Relaxed structures from a DFT study of these cases:
- solid Cr(C6H6)2; molecular crystal, 4 formula units per primitive cell
- gaseous Cr(C6H6)2; 4 formula units per primitive cell

They can include metastable forms, forms that only their symmetry keeps from distorting, and reference structures, such as a clean host or a free molecule. Many lattices were held, and may come from another functional.

The crystal (Cr(C6H6)2), relaxed in rev-vdW-DF2 with the lattice free:
{"group": "Pa-3", "cell": {"a": 9.532}, "sites": [["C", "24d", 0.0248, 0.6465, 0.3326], ["C", "24d", 0.0253, 0.2175, 0.0462], ["Cr", "4a", 0, 0, 0], ["H", "24d", 0.0022, 0.5339, 0.8054], ["H", "24d", 0.1218, 0.68, 0.2812]]}

A free molecule (12 C, 1 Cr and 12 H atoms), relaxed in rev-vdW-DF2:
25
pbc="F F F"
H -1.462 0.531 -2.498
H -0.935 2.559 -1.113
H -2.012 -1.649 -1.376
H -0.957 2.408 1.395
H -2.034 -1.8 1.132
H -1.507 0.228 2.517
H 2.034 1.8 -1.132
H 2.012 1.649 1.376
H 1.507 -0.228 -2.517
H 1.462 -0.531 2.498
H 0.957 -2.408 -1.395
H 0.935 -2.559 1.113
C -1.527 0.479 -1.408
C -1.229 1.626 -0.624
C -1.838 -0.753 -0.773
C -1.242 1.54 0.793
C -1.851 -0.838 0.644
C -1.553 0.308 1.427
C 1.851 0.838 -0.644
C 1.838 0.753 0.773
C 1.553 -0.308 -1.427
C 1.527 -0.479 1.408
C 1.242 -1.54 -0.793
C 1.229 -1.626 0.624
Cr 0 0 0

A free molecule (12 C, 1 Cr and 12 H atoms), relaxed in rev-vdW-DF2:
25
pbc="F F F"
H -1.855 1.458 -1.758
H 0.562 1.556 -2.433
H -2.479 1.434 0.675
H 2.355 1.629 -0.676
H -0.686 1.507 2.432
H 1.731 1.605 1.757
H 1.818 -1.461 -1.794
H 2.493 -1.433 0.625
H -0.613 -1.56 -2.418
H 0.737 -1.503 2.42
H -2.369 -1.63 -0.624
H -1.694 -1.602 1.795
C -1.078 1.551 -0.994
C 0.288 1.607 -1.376
C -1.431 1.538 0.381
C 1.302 1.648 -0.382
C -0.417 1.579 1.374
C 0.949 1.634 0.993
C 1.057 -1.553 -1.014
C 1.438 -1.537 0.354
C -0.317 -1.609 -1.367
C 0.446 -1.577 1.368
C -1.309 -1.649 -0.352
C -0.928 -1.633 1.015
Cr 0 0 0
